Relaxed surfaces of NdCa3Cu2Al2O10 (P21)

Miller indices refer to the conventional cell with roughly a = 5.4 Å, b = 5.2 Å, c = 15.5 Å, beta = 89.8°. A slab's termination, or an adsorbate's site, needn't be the most stable one. Unless it was free, the lattice is the bulk crystal's, which may come from another functional.

A (001) slab (8 Al, 12 Ca, 8 Cu, 4 Nd and 40 O atoms), relaxed in r2SCAN with the first 30 atoms held:
72
Lattice="7.4938 0 0 0.4065 7.4828 0 0 0 31.0005" pbc="T T F"
Ca 0.888 0.789 12.019
Ca 4.839 4.531 12.019
O 2.924 0.93 13.59
O 1.063 2.744 13.597
Cu 2.948 2.802 13.612
Cu 6.678 2.787 13.63
O 6.874 4.671 13.59
Cu 3.134 6.528 13.63
O 5.013 6.485 13.597
Cu 6.898 6.543 13.612
O 6.553 0.925 13.907
O 4.806 2.816 13.923
O 3.009 4.667 13.907
O 1.262 6.557 13.923
Nd 4.622 0.834 15.387
Ca 1.081 1.012 15.366
Nd 1.079 4.575 15.387
Ca 5.031 4.753 15.366
O 2.575 2.658 16.12
O 6.822 3.158 16.088
O 6.525 6.399 16.12
O 3.278 6.899 16.088
O 0.048 0.874 17.619
O 4.846 1.87 17.64
Al 6.567 2.393 17.625
Al 3.383 2.926 17.635
O 3.998 4.616 17.619
O 1.303 5.612 17.64
Al 3.023 6.134 17.625
Al 7.333 6.668 17.635
Ca 0.962 0.467 8.085
Ca 4.793 1.045 8.109
Ca 4.464 4.43 8.116
O 3.141 2.694 8.186
O 3.172 6.605 8.237
O 6.105 2.802 8.379
O 6.905 7.054 8.405
Al 7.081 2.994 9.824
O 1.011 1.848 9.865
Al 2.726 2.359 9.856
O 7.696 4.636 9.934
Al 6.756 6.112 9.878
Al 3.612 6.685 9.941
O 5.026 5.596 9.985
O 3.741 0.885 10.107
O 3.043 3.332 11.253
O 6.297 2.701 11.386
O 2.647 6.442 11.351
O 7.029 6.956 11.396
Ca 1.286 4.738 11.93
Ca 4.925 1.013 12.022
O 6.877 3.193 19.139
O 2.556 2.764 19.155
O 6.618 6.395 19.186
O 3.29 6.871 19.168
Ca 1.066 4.597 19.785
Ca 4.645 0.85 19.918
Nd 1.092 1.044 19.943
Nd 4.997 4.813 19.932
O 6.606 0.995 21.238
O 4.84 2.847 21.225
O 2.882 0.983 21.477
O 3.01 4.716 21.533
O 1.277 6.556 21.548
O 5.027 6.568 21.493
Cu 3.035 2.811 21.641
Cu 6.646 2.8 21.629
Cu 6.87 6.669 21.643
O 1.096 2.866 21.691
O 6.849 4.735 21.679
Cu 3.202 6.635 21.708
Ca 1.206 4.737 22.851

A (001) slab (4 Al, 6 Ca, 4 Cu, 2 Nd and 20 O atoms), relaxed in r2SCAN with the first 16 atoms held:
36
Lattice="5.1532 0 0 0 5.4407 0 0 0 29.4296" pbc="T T F"
O 4.551 0.636 11.79
Al 2.778 0.973 11.795
Al 0.202 4.468 11.805
O 1.975 4.805 11.81
O 2.417 1.744 13.31
O 4.975 3.757 13.341
Nd 5.15 1.511 14.042
Ca 2.586 3.96 14.064
O 1.258 0.047 15.522
O 3.837 0.015 15.507
Cu 2.57 1.374 15.818
O 3.912 2.679 15.84
O 1.315 2.782 15.833
Cu 5.145 4.117 15.8
Ca 2.615 4.253 17.411
Ca 0.043 1.226 17.465
Cu 2.542 1.306 7.695
Cu 5.116 4.084 7.678
O 1.264 2.715 7.886
O 3.839 2.682 7.892
O 1.248 5.411 8.087
O 3.833 5.415 8.092
Ca 5.144 1.481 9.473
Nd 2.548 3.928 9.516
O 2.391 1.67 10.263
O 4.991 3.713 10.292
O 2.208 0.899 18.306
O 4.778 4.567 18.288
Al 2.721 1.753 19.679
O 4.473 2.138 19.71
O 1.894 3.347 19.697
Al 0.145 3.736 19.671
O 2.423 1.081 21.315
O 5.003 4.423 21.302
Ca 0.107 1.167 21.544
Ca 2.683 4.333 21.521

A (10-1) slab (12 Al, 18 Ca, 12 Cu, 6 Nd and 60 O atoms), relaxed in r2SCAN:
108
Lattice="5.1532 0 0 0 16.4276 0 0 0 30.8566" pbc="T T F"
O 2.207 7.361 8.028
Cu 2.861 5.684 8.284
O 4.108 4.449 8.702
Ca 0.231 6.475 8.66
Ca 2.404 14.511 8.657
O 0.042 15.194 8.779
O 3.741 12.727 9.094
O 2.208 10.118 9.171
O 1.216 12.693 9.205
O 4.975 1.897 9.312
O 1.537 4.717 9.305
Al 2.695 8.489 9.319
Ca 5.103 10.785 9.252
Al 0.274 0.255 9.615
Nd 2.704 2.626 9.598
O 4.471 8.394 9.619
O 2.097 0.31 9.803
Cu 0.059 4.037 10.248
Cu 2.531 11.965 10.199
O 1.894 7.881 10.809
Nd 5.078 13.762 10.853
Ca 2.589 5.692 11.233
Al 0.13 7.893 11.172
O 4.627 16.252 11.179
O 4.904 6.184 11.274
O 4.003 11.5 11.294
O 2.468 14.432 11.286
Al 2.847 16.137 11.331
O 3.79 3.516 11.458
O 1.241 3.406 11.572
O 1.402 11.693 11.698
O 4.908 8.966 12.448
Ca 2.604 9.68 12.368
O 2.378 0.834 12.566
Ca 0.029 1.597 12.557
Cu 5.123 11.218 12.776
Cu 2.567 3.228 12.91
Ca 0.018 4.844 13.249
Ca 2.54 13.023 13.243
O 4.916 13.73 13.329
O 2.303 5.501 13.393
O 3.749 11.116 14.059
O 3.926 2.952 14.161
O 1.16 10.99 14.2
O 1.361 2.86 14.34
O 2.391 8.387 14.271
O 4.965 0.218 14.44
Al 2.763 6.715 14.548
Al 0.149 14.941 14.512
Ca 0.037 8.821 14.684
O 4.535 6.539 14.782
O 1.925 14.809 14.817
Nd 2.529 0.763 14.884
Cu 2.549 10.333 15.314
Cu 5.125 2.454 15.542
Nd 5.106 12.023 15.973
O 4.502 14.404 16.039
O 1.958 6.247 16.075
Ca 2.614 3.965 16.172
Al 0.186 6.071 16.308
Al 2.725 14.273 16.345
O 2.389 12.568 16.417
O 3.938 9.927 16.516
O 4.968 4.399 16.585
O 3.737 1.796 16.657
O 1.35 9.834 16.696
O 1.172 1.67 16.797
O 4.879 7.286 17.464
O 2.34 15.484 17.527
Ca 2.594 7.943 17.608
Ca 5.116 16.191 17.613
Cu 5.144 9.558 17.946
Cu 2.546 1.568 18.08
Ca 2.606 11.19 18.299
O 4.955 11.952 18.291
O 2.331 3.82 18.408
Ca 0.028 3.106 18.489
O 3.979 1.094 19.159
O 3.817 9.381 19.285
O 1.213 9.27 19.398
Al 0.27 13.077 19.526
O 1.426 1.286 19.562
O 2.327 6.602 19.582
Ca 0.012 7.095 19.624
O 5.045 14.782 19.57
Al 2.707 4.893 19.684
O 2.051 12.962 19.678
O 4.47 4.906 20.047
Nd 2.501 15.452 20.004
Cu 2.636 8.749 20.608
Cu 5.107 0.821 20.658
O 4.674 12.476 21.053
O 1.895 4.393 21.237
Al 2.85 12.532 21.242
Nd 0.128 10.161 21.258
Al 0.118 4.297 21.538
O 2.398 10.889 21.545
Ca 2.526 2.001 21.605
O 4.113 8.07 21.551
O 3.793 0.093 21.652
O 4.784 2.668 21.686
O 1.164 0.059 21.762
O 2.619 14.02 22.078
Ca 2.807 6.311 22.197
O 1.531 8.337 22.155
Ca 4.981 14.703 22.2
Cu 0.285 7.102 22.572
O 4.783 5.426 22.829

A (011) slab (12 Al, 18 Ca, 12 Cu, 6 Nd and 60 O atoms), relaxed in r2SCAN with the first 40 atoms held:
108
Lattice="5.4407 0 0 0.0564 16.3157 0 0 0 29.7426" pbc="T T F"
Ca 3.96 1.331 12.204
Ca 1.244 9.352 12.189
Cu 4.124 10.878 12.649
Cu 1.374 3 12.743
Ca 1.537 12.538 13.219
Ca 4.253 4.498 13.288
O 1.008 5.16 13.267
O 3.378 6.711 13.337
O 3.754 13.306 13.297
O 0.693 14.868 13.351
O 0.015 2.305 13.847
O 2.819 10.433 13.916
O 0.041 10.773 13.95
O 2.679 2.598 14.024
Al 1.778 6.471 14.112
Al 4.525 14.629 14.118
O 1.028 8.037 14.212
O 3.814 16.207 14.243
Nd 1.512 0.501 14.63
Ca 4.271 8.485 14.621
Cu 1.38 10.082 15.099
Cu 4.117 2.17 15.181
O 4.469 4.338 15.697
Nd 3.986 11.748 15.659
O 1.74 12.468 15.714
Ca 1.226 3.734 15.755
O 2.119 5.924 15.791
O 4.861 14.074 15.802
O 0.047 1.507 16.294
O 2.715 9.632 16.344
O 2.782 1.783 16.447
O 5.45 9.945 16.387
Al 3.719 5.652 16.555
Al 1.029 13.806 16.559
O 4.49 7.207 16.664
O 1.8 15.357 16.695
Ca 1.244 7.725 17.078
Ca 4.016 16.019 17.093
Cu 4.124 9.251 17.539
Cu 1.374 1.373 17.632
Cu 4.237 13.129 7.981
Cu 1.766 5.201 8.349
O 1.085 6.894 8.342
O 3.025 3.975 8.634
Ca 4.441 6.272 8.592
O 3.853 14.907 8.563
Ca 1.635 14.4 8.673
O 0.778 0.161 8.846
O 3.546 8.26 8.806
O 0.326 4.193 9.047
O 2.903 12.245 8.958
O 0.224 12.557 8.954
Al 1.899 8.136 9.315
Al 4.629 16.278 9.382
O 3.797 1.476 9.727
Nd 1.572 2.153 9.705
O 1.097 9.654 9.653
Ca 4.317 10.088 9.738
Cu 1.464 11.618 10.01
Cu 4.206 3.707 10.101
O 4.441 5.947 10.858
Nd 4.04 13.369 10.877
O 1.815 14.148 10.931
O 2.036 7.477 11.01
Ca 1.174 5.359 11.06
O 4.829 15.631 11.07
O 0.018 3.146 11.419
O 2.754 11.277 11.425
O 2.72 3.509 11.477
O 5.47 11.551 11.47
Al 3.681 7.292 11.668
Al 1.041 15.488 11.715
O 4.443 8.844 11.868
O 1.696 0.738 11.95
Ca 1.558 10.904 18.006
Ca 4.28 2.85 18.056
O 1.008 3.559 18.068
O 3.747 11.707 18.091
O 3.391 5.088 18.282
O 0.705 13.232 18.299
O 5.411 0.741 18.751
O 2.804 8.826 18.817
O 0.045 9.204 18.87
Al 4.472 13.005 18.946
O 2.675 1.083 18.956
Al 1.74 4.831 18.957
O 3.796 14.578 19.14
O 1.008 6.382 19.164
Nd 1.523 15.338 19.538
Ca 4.244 6.982 19.558
Cu 4.094 0.65 20.125
Cu 1.39 8.658 20.067
O 1.833 10.958 20.431
O 4.589 2.813 20.457
Nd 4.013 9.991 20.555
Ca 1.243 1.983 20.666
O 2.099 4.261 20.675
O 4.825 12.446 20.668
Al 1.118 12.404 20.845
Al 3.822 4.219 20.927
O 2.692 8.123 21.219
O 5.465 16.265 21.183
O 2.761 0.189 21.275
O 0.058 8.339 21.265
O 1.834 13.806 21.4
O 4.516 5.626 21.489
Ca 1.188 6.391 21.599
Ca 3.963 14.621 21.631

A (100) slab (8 Al, 12 Ca, 8 Cu, 4 Nd and 40 O atoms), relaxed in r2SCAN with the first 30 atoms held:
72
Lattice="5.1532 0 0 0 15.4806 0 0 0 26.4052" pbc="T T F"
O 4.994 1.496 11.465
Al 0.196 7.73 11.453
O 4.975 13.926 11.514
Nd 2.573 2.228 11.699
Ca 2.586 13.203 11.714
Cu 5.146 4.003 11.844
Cu 5.145 11.466 11.864
Ca 2.62 5.65 11.997
Ca 2.615 9.854 11.994
O 4.962 6.216 12.218
O 4.95 9.244 12.208
Al 0.202 15.459 12.23
O 1.975 15.453 12.566
O 1.26 3.687 13.201
O 3.834 3.703 13.169
O 1.258 11.738 13.236
O 3.837 11.754 13.205
O 4.551 15.469 13.839
O 2.373 6.197 14.197
O 2.385 9.224 14.187
Al 2.778 15.462 14.175
Ca 0.038 5.587 14.411
Ca 0.043 9.791 14.408
Cu 2.569 3.975 14.541
Cu 2.57 11.438 14.561
Ca 0.009 2.238 14.692
Nd 5.15 13.213 14.706
O 2.398 1.515 14.892
O 2.417 13.945 14.941
Al 2.772 7.711 14.952
O 1.057 3.889 8.028
O 1.039 11.58 8.028
O 4.642 15.458 8.498
O 2.527 9.25 8.781
O 2.607 6.115 8.852
Al 3.033 0.021 9.034
Ca 0.068 9.809 8.974
Cu 2.465 4.156 9.095
Ca 0.023 5.559 9.054
Cu 2.468 11.225 9.11
Ca 0.145 2.142 9.18
Nd 0.13 13.297 9.237
O 2.38 1.522 9.467
Al 2.849 7.708 9.53
O 2.401 13.993 9.502
O 4.627 7.72 9.82
O 3.99 11.402 10.198
O 3.95 3.948 10.252
O 1.382 4.066 10.673
O 1.386 11.463 10.669
O 1.978 7.737 11.104
O 4.554 7.704 15.302
O 3.962 3.978 15.736
O 3.958 11.375 15.732
O 1.413 4.039 16.207
O 1.373 11.493 16.153
O 2.05 7.721 16.585
O 4.977 1.448 16.903
Al 0.272 7.733 16.875
O 4.957 13.919 16.938
Nd 2.706 2.144 17.168
Ca 2.721 13.299 17.225
Cu 5.045 4.216 17.295
Cu 5.042 11.285 17.31
Ca 2.645 5.632 17.431
Ca 2.599 9.882 17.352
Al 0.457 15.42 17.371
O 5.103 6.191 17.625
O 0.031 9.326 17.553
O 2.066 15.463 17.907
O 3.616 3.861 18.377
O 3.633 11.552 18.377
